Relaxed structures from a DFT study of the reaction O-MoF5* + H2O → O-MoF4(OH)* + HF (co-reactant's ligand exchange; following O-H* + MoF6 → O-MoF5* + HF; the grafted Mo is bonded to two O of the surface) on hydroxylated monoclinic HfO2(-111), with 2.3 terminal OH and 2.3 bridging OH per nm²

They can include metastable forms and reference structures, such as a clean host or a free molecule. Learned potentials proposed many of the starting structures, and made any amorphous part.

A slab (F4H12Hf36MoO79), relaxed in r2SCAN+rVV10 with the first 45 atoms held:
132
Lattice="11.8704 0 0 -4.9449 11.0328 0 0 0 27.5" pbc="T T F"
H 5.751 0.775 6.004
H 0.148 4.439 6
H 6.411 8.122 6.001
O 6.536 0.742 6.556
O 0.933 4.409 6.553
O 7.196 8.091 6.554
H 7.313 2.317 6.789
H 1.708 5.995 6.787
H -3.897 9.674 6.787
O 7.827 3.063 7.194
O 2.221 6.74 7.193
O -3.384 10.418 7.194
O 10.59 0.437 7.717
O 4.985 4.115 7.717
O -0.62 7.793 7.717
O 4.18 0.523 7.891
O -1.425 4.201 7.891
O 4.84 7.878 7.891
O 1.743 1.992 8.309
Hf 9.5 2.307 8.263
O 8.008 5.67 8.308
Hf 3.895 5.984 8.263
O 2.403 9.348 8.307
Hf -1.71 9.662 8.263
Hf 6.26 0.164 8.485
O 8.253 0.694 8.528
Hf 3.756 2.563 8.468
Hf 0.655 3.841 8.484
O 2.648 4.372 8.528
Hf -1.849 6.241 8.467
Hf 6.92 7.519 8.484
O -2.957 8.05 8.527
Hf 4.416 9.918 8.467
Hf 0.508 0.409 8.787
Hf 6.774 4.087 8.787
Hf 1.168 7.764 8.787
O 5.817 2.116 9.188
O 0.213 5.793 9.187
O 6.478 9.47 9.187
O -0.556 2.245 9.378
O 5.71 5.923 9.378
O 0.104 9.6 9.378
O 8.502 3.201 9.728
O 2.897 6.879 9.728
O -2.708 10.556 9.728
O 3.707 2.781 10.432
O -1.892 6.474 10.438
O 4.366 10.134 10.427
O 6.613 0.17 10.792
O 1.02 3.839 10.81
O 7.302 7.524 10.812
O 0.204 0.292 10.956
O 6.472 3.987 10.957
O 0.852 7.656 10.95
Hf 5.501 1.981 11.275
Hf -0.112 5.659 11.303
Hf 6.162 9.327 11.273
O -1.391 4.082 11.516
O 4.874 7.771 11.521
O 4.213 0.412 11.551
Hf -0.287 2.294 11.584
Hf 5.987 5.987 11.588
Hf 0.379 9.652 11.587
O 9.62 1.677 11.696
Hf 8.516 3.517 11.74
O 4.025 5.349 11.716
Hf 2.908 7.192 11.73
O -1.579 9.03 11.743
Hf -2.689 10.863 11.763
Hf 8.358 0.119 11.976
Hf 2.75 3.79 11.991
Hf -2.803 7.442 12.025
O 1.746 1.798 12.346
O 2.399 9.173 12.311
O 8.03 5.507 12.361
O 7.228 1.962 12.543
O 1.642 5.647 12.548
O -3.988 9.303 12.573
O 4.512 2.878 12.849
O 5.19 10.285 12.829
O -1.081 6.522 12.883
O -0.278 2.646 13.621
O 6.002 6.36 13.604
O 0.37 10.022 13.64
O 8.89 3.537 13.819
O 3.272 7.266 13.826
O -2.375 10.912 13.907
O 2.375 3.676 14.074
O 3.051 11.023 14.06
O -3.04 7.411 14.17
Hf 2.135 9.059 14.449
Hf 1.455 1.72 14.477
Hf 7.715 5.404 14.467
Hf 7.708 2.018 14.728
O 6.527 3.815 14.744
Hf 2.064 5.684 14.722
O 0.877 7.453 14.727
Hf -3.693 9.328 14.706
Hf 4.529 3.223 14.772
Hf 5.137 10.511 14.775
Hf -1.036 6.718 14.938
O 6.263 8.716 14.916
O 0.248 0.08 15.005
O 0.113 5.034 15.126
O 9.72 1.421 15.196
O 5.77 1.492 15.184
Hf -1.389 3.405 15.212
O 4.113 5.139 15.154
Hf 4.873 7.135 15.192
Hf -0.555 11.011 15.204
O 3.259 1.743 15.492
O 9.498 5.276 15.512
O 3.896 9.063 15.564
O -1.808 9.355 15.795
O 6.623 6.254 16.141
O 1.118 9.904 16.052
O 0.358 2.559 16.172
O 2.947 6.701 16.427
O 8.581 2.997 16.455
H 7.154 6.883 16.656
F -3.76 8.478 16.726
H 0.268 1.898 16.867
H 8.149 3.751 16.873
F -1.057 7.29 16.908
H 2.485 7.421 16.869
H 1.19 9.875 17.01
F -0.805 10.949 17.284
Mo -2.015 9.202 17.702
O -3.026 10.413 18.245
F -2.642 7.853 18.827
O -0.47 9.108 18.786
H -0.423 8.259 19.245
